Relaxed structures from a DFT study of these cases:
- a regular Si-Si bond with added 2 H near the interface of SiO2 on Si(001) (model 2)
- a regular Si-Si bond near the interface of SiO2 on Si(001) (model 2)

They can include metastable forms and reference structures, such as a clean host or a free molecule. Learned potentials proposed many of the starting structures, and made any amorphous part.

A periodic cell (H8O84Si167), relaxed in r2SCAN:
259
Lattice="12.1738 0 0 0 12.1738 0 0.0833 -0.0539 29.9199" pbc="T T T"
H 12.117 8.18 0.056
Si 9.064 6.95 0.199
Si 7.031 10.752 0.538
Si 4.106 5.244 0.66
O 7.845 7.933 0.653
Si 0.929 0.414 0.823
O 8.598 5.574 0.915
H 3.525 1.232 1.091
Si 10.06 3.011 1.091
O 3.846 6.792 1.053
Si 11.156 7.755 1.089
O 2.035 11.421 1.141
Si 4.909 1.76 1.208
Si 0.023 4.099 1.22
Si 10.904 11.647 1.258
Si 7.308 8.839 1.932
O 2.97 9.094 1.881
Si 6.137 0.052 2.208
Si 8.724 4.591 2.222
Si 1.124 2.335 2.304
Si 4.727 3.754 2.365
Si 3.526 7.644 2.41
Si 9.907 1.151 2.479
Si 12.042 6.067 2.463
Si 10.98 9.655 2.461
Si 2.5 10.56 2.451
Si 6.728 4.269 3.529
Si 5.575 7.996 3.5
Si 7.915 0.66 3.634
Si 9.018 9.185 3.616
Si 4.34 11.492 3.611
Si 2.949 3.001 3.68
Si 1.783 6.67 3.703
Si 10.258 5.456 3.817
Si 0.622 10.218 3.825
Si 11.631 1.811 3.875
Si 6.111 6.118 4.892
Si 3.661 1.157 4.976
Si 7.292 2.474 4.989
Si 9.619 7.344 5.04
Si 4.923 9.709 5.013
Si 8.473 10.989 5.013
Si 2.374 4.831 5.051
Si 0.028 12.102 5.125
Si 10.95 3.652 5.157
Si 1.203 8.422 5.164
Si 4.272 5.469 6.309
Si 1.871 0.557 6.414
Si 5.471 1.821 6.35
Si 9.092 3.028 6.429
Si 7.836 6.694 6.4
Si 11.481 7.879 6.428
Si 3.084 9.083 6.398
Si 6.688 10.354 6.405
Si 10.315 11.536 6.4
Si 0.597 4.261 6.485
Si 6.082 0.006 7.743
Si 4.86 3.646 7.719
Si 3.656 7.261 7.745
Si 9.722 1.187 7.766
Si 1.223 2.388 7.775
Si 8.476 4.866 7.768
Si 12.118 6.079 7.814
Si 7.253 8.517 7.764
Si 10.909 9.719 7.772
Si 2.454 10.908 7.763
Si 7.91 0.576 9.122
Si 11.562 1.769 9.135
Si 3.042 3.019 9.117
Si 6.662 4.241 9.13
Si 1.805 6.706 9.12
Si 5.439 7.904 9.133
Si 9.083 9.102 9.116
Si 0.589 10.324 9.104
Si 4.264 11.556 9.103
Si 10.298 5.45 9.156
Si 3.64 1.173 10.484
Si 7.279 2.389 10.476
Si 10.923 3.597 10.482
Si 2.417 4.861 10.452
Si 6.067 6.087 10.484
Si 9.701 7.303 10.488
Si 1.179 8.528 10.498
Si 4.828 9.746 10.48
Si 8.5 10.919 10.486
Si 12.165 12.111 10.518
Si 5.461 1.765 11.844
Si 9.1 2.974 11.848
Si 0.592 4.238 11.802
Si 4.233 5.475 11.823
Si 7.883 6.73 11.849
Si 6.653 10.352 11.823
Si 1.84 0.528 11.88
Si 11.509 7.928 11.862
Si 2.991 9.18 11.851
Si 10.335 11.451 11.875
Si 1.241 2.41 13.132
Si 4.872 3.622 13.142
Si 8.463 4.856 13.139
Si 12.122 6.074 13.143
Si 3.604 7.336 13.131
Si 9.677 1.094 13.188
Si 7.3 8.592 13.198
Si 6.011 12.111 13.251
Si 10.916 9.671 13.366
Si 2.393 10.903 13.38
Si 11.592 1.685 14.397
Si 10.332 5.299 14.45
Si 1.763 6.741 14.445
Si 3.079 2.999 14.494
Si 6.676 4.242 14.517
Si 5.439 7.954 14.455
Si 7.842 0.51 14.593
Si 9.047 9.104 14.71
Si 4.26 11.478 14.749
Si 0.554 10.284 14.816
Si 10.955 3.448 15.727
Si 2.5 4.932 15.675
H 10.016 6.279 15.662
Si 7.377 2.438 15.839
Si 6.099 6.147 15.755
Si 12.145 0.098 16.021
Si 3.668 1.252 15.97
Si 1.257 8.363 16.101
Si 4.931 9.568 16.108
Si 8.49 10.978 16.125
O 7.52 6.633 16.475
Si 8.985 7.401 16.493
Si 0.589 4.306 16.868
Si 4.106 6.016 17.048
Si 10.093 0.254 17.228
Si 5.566 1.98 17.201
Si 9.327 2.557 17.176
Si 3.324 8.292 17.317
Si 1.808 0.827 17.351
O 11.933 5.634 17.398
Si 6.791 9.963 17.55
Si 0.281 7.092 17.871
O 5.309 3.334 18.07
H 2.191 11.839 18.195
O 6.072 0.866 18.266
Si 1.471 2.915 18.497
O 9.152 3.323 18.641
Si 4.245 4.381 18.698
H 1.462 6.789 18.716
O 11.274 7.653 18.799
O 3.139 8.657 18.924
O 10.282 10.059 18.94
O 2.886 3.552 19.028
Si 6.042 11.613 19.012
Si 10.596 11.599 19.34
Si 7.229 8.442 19.442
O 6.307 7.083 19.488
Si 10.315 8.613 19.64
O 4.549 11.419 19.619
O 8.798 8.062 19.745
O 0.47 2.896 19.771
O 12.141 11.77 19.852
O 4.849 4.935 20.092
Si 8.931 3.147 20.241
O 7.08 11.641 20.26
O 7.972 1.88 20.504
Si 3.029 8.402 20.527
Si 5.403 6.35 20.64
H 6.758 9.228 20.603
O 9.671 12.027 20.606
O 2.382 0.069 20.835
Si 8.185 0.361 21.015
O 10.336 2.831 20.968
O 8.254 4.436 20.959
O 4.122 7.29 20.996
O 1.512 8.025 20.965
Si 3.718 11.327 20.998
O 11.056 8.808 21.062
Si 0.804 -0.029 21.198
Si 11.924 2.758 21.201
O 3.35 9.786 21.282
O 0.227 1.345 21.822
O 11.782 6.46 21.8
Si 0.1 7.998 21.766
O 6.334 5.966 21.917
O 0.142 3.917 22.235
O 4.627 11.811 22.234
Si 7.359 4.756 22.286
O 0.689 10.999 22.305
H 8.031 0.246 22.466
O 6.595 3.392 22.735
Si 12.038 5.339 22.924
O 0.206 8.665 23.247
O 8.264 5.199 23.561
Si 0.086 10.249 23.587
O 1.178 5.802 23.72
Si 4.631 0.048 23.792
O 4.968 1.617 23.829
O 10.737 10.766 23.788
O 10.826 5.335 23.976
Si 6.148 2.662 24.112
O 3.171 11.926 24.422
Si 9.453 4.798 24.593
O 5.741 11.429 24.641
O 9.604 3.186 24.725
O 7.378 1.866 24.82
O 8.233 10.66 24.78
O 5.6 6.392 24.945
O 6.341 8.906 24.949
O 0.974 10.568 24.909
O 3.26 5.19 25.005
Si 9.756 11.11 25.028
O 5.57 3.791 25.1
O 9.706 0.551 25.237
Si 1.677 5.399 25.186
Si 8.878 1.931 25.438
Si 6.753 10.412 25.356
Si 4.768 5.119 25.498
Si 2.414 11.011 25.511
O 0.983 3.978 25.595
Si 6.061 7.627 25.877
O 3.32 9.724 25.888
O 9.216 5.469 26.053
O 1.32 6.612 26.205
O 10.336 10.187 26.22
O 2.926 2.483 26.565
O 7.396 7.255 26.708
O 0.467 1.557 26.813
Si 1.383 2.919 26.764
O 4.88 7.935 26.937
O 2.196 11.786 26.911
O 8.799 2.249 27.019
O 6.694 10.546 26.988
O 4.747 5.188 27.116
H 3.628 2.664 27.2
Si 8.293 6.032 27.259
Si 3.745 9.014 27.291
O 12.04 8.502 27.49
Si 1.116 7.432 27.59
Si 11.153 9.877 27.568
Si 0.923 0.242 27.679
O 7.319 4.825 27.756
O 2.445 8.303 27.936
O 12.039 11.207 27.852
O 5.441 2.933 28.074
O 1.123 3.704 28.136
Si 5.783 4.526 28.149
O 5.521 0.309 28.255
O 4.426 10.075 28.321
Si 5.846 10.881 28.358
O 9.287 0.155 28.485
Si 8.89 1.727 28.529
O 9.164 6.597 28.51
O 0.935 6.287 28.74
O 10.023 9.792 28.753
Si 5.875 1.689 29.034
O 1.27 0.763 29.177
O 7.469 1.836 29.288
Si 1.313 4.789 29.297
O 9.894 2.646 29.399
O 5.498 5.133 29.612
Si 9.4 11.096 29.574
O 2.889 4.706 29.736

A periodic cell (H8O84Si167, charge +2), relaxed in r2SCAN:
259
Lattice="12.1738 0 0 0 12.1738 0 0.0833 -0.0539 29.9199" pbc="T T T"
H 12.158 8.156 0.067
Si 9.092 6.919 0.198
Si 7.039 10.724 0.516
Si 4.135 5.223 0.656
O 7.88 7.902 0.673
Si 0.958 0.38 0.801
O 8.631 5.543 0.922
H 3.55 1.208 1.109
Si 10.09 2.977 1.079
O 3.884 6.77 1.069
Si 11.184 7.724 1.084
Si 4.937 1.735 1.199
Si 0.053 4.067 1.203
O 2.057 11.39 1.155
Si 10.927 11.616 1.248
Si 7.331 8.825 1.92
O 2.99 9.065 1.912
Si 6.166 0.024 2.196
Si 8.756 4.558 2.221
Si 1.156 2.304 2.287
Si 4.761 3.728 2.359
Si 3.559 7.617 2.418
Si 9.935 1.115 2.476
Si 12.074 6.033 2.453
Si 11.002 9.622 2.455
Si 2.526 10.536 2.46
Si 6.758 4.243 3.527
Si 5.611 7.973 3.515
Si 7.942 0.636 3.631
Si 9.038 9.165 3.625
Si 4.378 11.474 3.615
Si 2.982 2.974 3.667
Si 1.801 6.633 3.71
Si 10.291 5.426 3.816
Si 0.632 10.195 3.834
Si 11.665 1.788 3.863
Si 6.151 6.096 4.892
Si 3.698 1.134 4.975
Si 7.324 2.451 4.989
Si 2.417 4.797 5.049
Si 9.653 7.318 5.03
Si 4.951 9.684 5.012
Si 8.5 10.969 5.017
Si 0.054 12.077 5.129
Si 10.994 3.625 5.155
Si 1.235 8.392 5.159
Si 4.305 5.458 6.305
Si 1.908 0.545 6.411
Si 5.504 1.809 6.352
Si 9.127 3.011 6.422
Si 7.865 6.683 6.409
Si 11.497 7.866 6.432
Si 3.104 9.07 6.401
Si 6.713 10.343 6.411
Si 10.342 11.523 6.411
Si 0.632 4.245 6.485
Si 6.108 -0.012 7.747
Si 4.899 3.64 7.713
Si 3.691 7.244 7.742
Si 9.755 1.175 7.77
Si 1.266 2.369 7.774
Si 8.527 4.853 7.757
Si 12.163 6.067 7.808
Si 7.293 8.51 7.769
Si 10.94 9.701 7.781
Si 2.482 10.886 7.77
Si 7.94 0.563 9.119
Si 11.599 1.767 9.13
Si 3.077 3.033 9.109
Si 6.702 4.234 9.116
Si 1.83 6.712 9.118
Si 5.463 7.905 9.131
Si 9.109 9.109 9.142
Si 0.618 10.327 9.113
Si 4.294 11.553 9.111
Si 10.328 5.453 9.154
Si 2.439 4.866 10.45
Si 3.674 1.185 10.469
Si 7.311 2.377 10.454
Si 10.971 3.597 10.469
Si 6.124 6.085 10.458
Si 9.741 7.298 10.498
Si 1.213 8.525 10.504
Si 4.882 9.737 10.498
Si 8.549 10.93 10.52
Si 12.199 12.11 10.528
Si 5.498 1.759 11.833
Si 9.133 2.955 11.809
Si 0.598 4.281 11.82
Si 4.274 5.477 11.782
Si 3.017 9.211 11.843
Si 1.872 0.584 11.862
Si 7.909 6.716 11.855
Si 11.538 7.947 11.871
Si 6.709 10.348 11.859
Si 10.384 11.485 11.919
Si 1.26 2.45 13.136
Si 4.895 3.622 13.104
Si 8.497 4.802 13.088
Si 3.669 7.335 13.078
Si 9.746 1.147 13.226
Si 12.084 6.091 13.181
Si 7.371 8.57 13.244
Si 2.457 10.972 13.34
Si 6.066 12.123 13.264
Si 10.979 9.685 13.392
Si 1.808 6.775 14.376
Si 5.457 7.975 14.447
Si 11.621 1.845 14.48
Si 3.097 3.038 14.484
Si 6.691 4.212 14.47
Si 10.204 5.445 14.518
Si 7.907 0.523 14.602
Si 9.13 9.12 14.794
Si 0.642 10.401 14.767
Si 4.309 11.508 14.754
Si 2.553 4.988 15.654
Si 6.127 6.123 15.689
Si 7.425 2.448 15.842
Si 10.992 3.659 15.819
H 11.125 7.372 15.848
Si 1.547 8.517 15.946
Si 12.186 0.186 16.036
Si 3.702 1.294 15.954
Si 9.13 6.998 15.961
Si 5.022 9.602 16.117
Si 8.549 11.011 16.179
O 7.557 6.614 16.344
Si 0.657 4.54 16.971
Si 4.173 6.018 17.026
Si 12.017 7.475 17.055
Si 5.601 1.99 17.203
Si 9.367 2.627 17.202
Si 10.146 0.304 17.273
Si 1.837 0.945 17.348
H 9.682 6.848 17.314
Si 3.449 8.291 17.312
O 0.185 5.99 17.628
Si 6.864 9.98 17.564
O 5.355 3.346 18.062
O 11.339 8.319 18.232
H 2.212 11.995 18.242
O 6.05 0.848 18.251
Si 1.505 3.028 18.524
O 9.137 3.394 18.648
Si 4.317 4.405 18.709
O 3.129 8.568 18.897
O 2.941 3.611 19.049
Si 6.067 11.61 19.032
O 9.885 10.202 19.221
O 8.946 7.831 19.386
Si 7.395 8.381 19.355
Si 10.33 8.677 19.433
Si 10.509 11.68 19.44
O 6.36 7.12 19.487
O 4.573 11.353 19.612
O 0.502 2.95 19.785
O 12.088 11.682 19.851
O 4.945 4.962 20.081
Si 8.93 3.222 20.256
O 7.104 11.71 20.273
O 7.912 1.996 20.504
Si 3.042 8.341 20.507
H 7.192 9.201 20.57
O 9.681 0.11 20.693
Si 5.477 6.379 20.652
O 2.367 0.032 20.77
O 11.154 8.607 20.799
O 10.349 2.886 20.941
O 1.56 7.844 20.906
O 8.291 4.513 20.993
O 4.191 7.304 20.994
Si 3.696 11.284 20.97
Si 8.143 0.493 21.053
Si 11.929 2.751 21.203
O 3.279 9.752 21.236
Si 0.795 12.1 21.165
Si 0.125 7.864 21.659
O 0.207 1.306 21.755
O 11.787 6.34 21.769
O 6.379 6.009 21.946
O 4.597 11.761 22.21
O 0.166 3.831 22.307
Si 7.388 4.788 22.328
O 0.703 10.972 22.285
H 7.945 0.377 22.498
O 6.616 3.42 22.753
Si 12.06 5.277 22.944
O 0.162 8.606 23.105
Si 0.093 10.172 23.531
O 8.289 5.209 23.609
O 1.202 5.776 23.715
Si 4.634 0.013 23.766
O 5 1.579 23.778
O 10.753 10.702 23.769
O 10.857 5.308 24.005
Si 6.161 2.637 24.102
O 3.176 11.892 24.407
Si 9.484 4.772 24.618
O 5.749 11.386 24.603
O 9.62 3.158 24.722
O 7.392 1.839 24.809
O 1.006 10.438 24.849
O 8.247 10.629 24.753
O 5.639 6.343 24.948
O 6.363 8.866 24.938
O 3.28 5.171 25.015
Si 9.772 11.071 25.004
O 5.558 3.733 25.114
O 9.724 0.515 25.21
Si 1.697 5.373 25.183
Si 6.766 10.38 25.325
Si 8.895 1.895 25.42
Si 4.788 5.084 25.501
Si 2.421 10.943 25.469
O 1.01 3.949 25.597
Si 6.091 7.589 25.87
O 3.356 9.681 25.864
O 9.264 5.428 26.086
O 1.327 6.586 26.199
O 10.345 10.158 26.211
O 2.937 2.398 26.569
O 7.429 7.227 26.705
O 0.475 1.529 26.815
Si 1.407 2.88 26.755
O 4.911 7.899 26.933
O 2.168 11.714 26.867
O 8.817 2.203 27.007
O 6.706 10.531 26.961
H 3.661 2.661 27.147
O 4.767 5.16 27.121
Si 8.321 6.005 27.263
Si 3.769 8.977 27.269
O 12.056 8.476 27.494
Si 1.134 7.409 27.578
Si 11.162 9.846 27.555
Si 0.93 0.2 27.656
O 7.347 4.801 27.768
O 2.467 8.274 27.922
O 12.028 11.185 27.861
O 5.465 2.913 28.078
O 1.17 3.671 28.134
Si 5.81 4.504 28.148
O 5.53 0.283 28.251
O 4.442 10.045 28.305
Si 5.853 10.857 28.322
O 9.308 0.12 28.488
Si 8.908 1.692 28.517
O 9.188 6.576 28.518
O 0.956 6.265 28.738
O 10.033 9.75 28.75
Si 5.898 1.662 29.02
O 1.306 0.708 29.159
O 7.491 1.796 29.287
Si 1.343 4.768 29.279
O 9.913 2.607 29.397
O 5.526 5.11 29.616
Si 9.416 11.055 29.559
O 2.908 4.692 29.755

A periodic cell (H8O84Si167, charge +2), relaxed in r2SCAN:
259
Lattice="12.1738 0 0 0 12.1738 0 0.0833 -0.0539 29.9199" pbc="T T T"
H 12.152 8.162 0.066
Si 9.087 6.92 0.186
Si 7.041 10.73 0.517
Si 4.132 5.223 0.649
O 7.874 7.9 0.665
Si 0.949 0.39 0.814
O 8.628 5.541 0.908
H 3.547 1.209 1.094
Si 10.09 2.982 1.083
O 3.871 6.768 1.063
Si 11.176 7.728 1.079
Si 4.933 1.737 1.193
Si 0.052 4.072 1.206
O 2.047 11.395 1.153
Si 10.919 11.623 1.252
Si 7.325 8.824 1.913
O 2.979 9.065 1.906
Si 6.158 0.026 2.195
Si 8.748 4.562 2.214
Si 1.148 2.31 2.298
Si 4.753 3.729 2.354
Si 3.548 7.617 2.412
Si 9.925 1.12 2.48
Si 12.064 6.038 2.452
Si 10.99 9.624 2.452
Si 2.516 10.536 2.456
Si 6.749 4.241 3.521
Si 5.602 7.97 3.51
Si 7.932 0.635 3.634
Si 9.028 9.162 3.624
Si 4.368 11.472 3.611
Si 2.976 2.974 3.669
Si 1.792 6.634 3.708
Si 10.281 5.428 3.813
Si 0.623 10.196 3.831
Si 11.653 1.792 3.867
Si 6.137 6.089 4.887
Si 3.686 1.131 4.974
Si 7.311 2.449 4.988
Si 2.404 4.796 5.047
Si 9.639 7.315 5.031
Si 4.939 9.68 5.008
Si 8.488 10.964 5.017
Si 0.041 12.075 5.127
Si 10.979 3.628 5.157
Si 1.222 8.391 5.157
Si 4.291 5.449 6.307
Si 1.895 0.543 6.409
Si 5.49 1.804 6.352
Si 9.111 3.01 6.422
Si 7.849 6.674 6.405
Si 11.487 7.859 6.43
Si 3.094 9.064 6.4
Si 6.701 10.337 6.41
Si 10.332 11.518 6.41
Si 0.62 4.243 6.484
Si 4.878 3.628 7.718
Si 3.673 7.234 7.742
Si 6.092 12.157 7.747
Si 9.741 1.171 7.767
Si 1.252 2.367 7.773
Si 8.505 4.846 7.761
Si 12.148 6.06 7.809
Si 7.27 8.496 7.764
Si 10.928 9.693 7.778
Si 2.466 10.881 7.766
Si 7.925 0.564 9.115
Si 11.586 1.762 9.126
Si 3.058 3.018 9.121
Si 6.677 4.229 9.12
Si 1.816 6.698 9.122
Si 5.442 7.894 9.133
Si 9.093 9.091 9.125
Si 0.609 10.312 9.113
Si 4.275 11.548 9.11
Si 10.312 5.441 9.153
Si 3.654 1.166 10.485
Si 7.296 2.377 10.459
Si 10.956 3.587 10.472
Si 2.422 4.854 10.46
Si 6.089 6.073 10.47
Si 9.725 7.286 10.491
Si 1.2 8.508 10.51
Si 4.842 9.724 10.493
Si 8.52 10.909 10.489
Si 12.188 12.103 10.516
Si 5.481 1.762 11.838
Si 9.116 2.959 11.82
Si 0.583 4.26 11.826
Si 4.242 5.473 11.81
Si 7.89 6.709 11.843
Si 6.674 10.353 11.826
Si 1.854 0.542 11.883
Si 11.524 7.923 11.868
Si 3.001 9.182 11.867
Si 10.359 11.461 11.87
Si 1.251 2.423 13.136
Si 4.888 3.621 13.124
Si 8.507 4.823 13.107
Si 3.633 7.318 13.137
Si 9.703 1.099 13.18
Si 12.084 6.074 13.191
Si 7.326 8.573 13.195
Si 6.037 12.111 13.251
Si 10.962 9.683 13.354
Si 2.414 10.917 13.381
Si 11.588 1.745 14.411
Si 1.763 6.752 14.439
Si 3.089 3.015 14.495
Si 6.694 4.232 14.482
Si 10.228 5.447 14.546
Si 5.461 7.962 14.46
Si 7.875 0.509 14.591
Si 9.085 9.155 14.699
Si 4.288 11.491 14.746
Si 0.583 10.319 14.819
Si 10.939 3.535 15.72
Si 2.553 4.96 15.676
Si 6.185 6.144 15.735
Si 7.408 2.443 15.823
Si 9.164 7.097 15.891
Si 12.159 0.14 16.019
Si 3.693 1.264 15.962
Si 1.327 8.391 16.079
Si 4.979 9.59 16.104
Si 8.515 10.988 16.161
O 7.645 6.62 16.373
Si 0.601 4.346 16.858
Si 4.177 6.039 17.039
H 9.89 7.297 17.145
Si 5.597 1.985 17.198
Si 9.346 2.579 17.186
Si 10.122 0.275 17.251
Si 1.829 0.858 17.344
Si 3.385 8.314 17.31
O 11.98 5.688 17.397
Si 6.824 9.961 17.559
Si 0.382 7.133 17.855
O 5.344 3.34 18.058
O 6.112 0.86 18.237
H 2.211 11.879 18.197
Si 1.495 2.946 18.491
O 9.139 3.346 18.635
Si 4.289 4.394 18.692
H 1.553 6.792 18.694
O 11.401 7.794 18.734
O 3.176 8.675 18.907
O 2.915 3.581 18.995
O 10.197 10.088 18.99
Si 6.069 11.619 19.015
Si 7.316 8.4 19.403
Si 10.593 11.613 19.375
O 6.321 7.099 19.48
O 8.882 7.933 19.561
Si 10.35 8.615 19.614
O 4.572 11.442 19.609
O 0.49 2.924 19.754
O 12.151 11.738 19.846
O 4.883 4.947 20.083
Si 8.935 3.169 20.244
O 7.112 11.654 20.253
O 7.972 1.905 20.503
Si 3.048 8.417 20.516
Si 5.425 6.366 20.643
H 6.98 9.21 20.593
O 9.693 12.086 20.636
O 2.394 0.069 20.809
O 10.354 2.85 20.937
O 1.523 8.053 20.926
Si 8.191 0.392 21.03
O 8.266 4.457 20.963
O 4.133 7.296 20.979
Si 3.737 11.342 20.99
O 11.047 8.773 21.056
Si 0.821 -0.036 21.188
Si 11.938 2.765 21.186
O 3.382 9.797 21.267
O 0.235 1.344 21.785
O 11.834 6.445 21.776
Si 0.121 7.992 21.751
O 6.353 5.985 21.918
O 0.164 3.906 22.231
O 4.641 11.832 22.224
Si 7.371 4.769 22.296
O 0.714 11.001 22.303
H 8.018 0.275 22.478
O 6.602 3.406 22.736
Si 12.067 5.332 22.915
O 0.23 8.66 23.227
O 8.28 5.202 23.569
Si 0.11 10.241 23.581
O 1.204 5.789 23.718
Si 4.65 0.05 23.789
O 4.988 1.618 23.836
O 10.761 10.754 23.781
O 10.844 5.339 23.954
Si 6.17 2.662 24.113
O 3.192 11.917 24.419
Si 9.48 4.795 24.586
O 5.764 11.42 24.623
O 9.634 3.183 24.719
O 7.407 1.864 24.808
O 8.258 10.653 24.772
O 5.615 6.383 24.939
O 6.364 8.895 24.937
O 0.996 10.551 24.904
O 3.28 5.162 25.012
Si 9.78 11.103 25.02
O 5.6 3.782 25.117
O 9.732 0.544 25.228
Si 1.698 5.377 25.183
Si 6.775 10.403 25.337
Si 8.907 1.925 25.425
Si 4.79 5.11 25.499
Si 2.438 10.996 25.503
O 1 3.956 25.59
Si 6.085 7.618 25.866
O 3.345 9.709 25.879
O 9.252 5.459 26.051
O 1.338 6.587 26.206
O 10.36 10.182 26.217
O 2.936 2.434 26.572
O 7.421 7.244 26.697
O 0.479 1.536 26.816
Si 1.399 2.894 26.754
O 4.911 7.927 26.936
O 2.213 11.761 26.909
O 8.825 2.235 27.011
O 6.711 10.538 26.974
O 4.769 5.185 27.119
H 3.652 2.679 27.168
Si 8.318 6.022 27.244
Si 3.766 8.998 27.279
O 12.061 8.483 27.491
Si 1.139 7.416 27.582
Si 11.178 9.859 27.558
Si 0.943 0.22 27.672
O 7.348 4.816 27.755
O 2.469 8.284 27.93
O 12.058 11.188 27.867
O 5.467 2.927 28.072
O 1.147 3.686 28.13
Si 5.812 4.52 28.141
O 5.537 0.297 28.248
O 4.441 10.062 28.317
Si 5.854 10.87 28.33
O 9.307 0.133 28.483
Si 8.911 1.707 28.516
O 9.186 6.584 28.503
O 0.959 6.275 28.745
O 10.045 9.765 28.75
Si 5.9 1.677 29.016
O 1.293 0.74 29.177
O 7.493 1.814 29.284
Si 1.34 4.774 29.279
O 9.92 2.613 29.4
O 5.527 5.118 29.613
Si 9.418 11.068 29.555
O 2.909 4.687 29.741
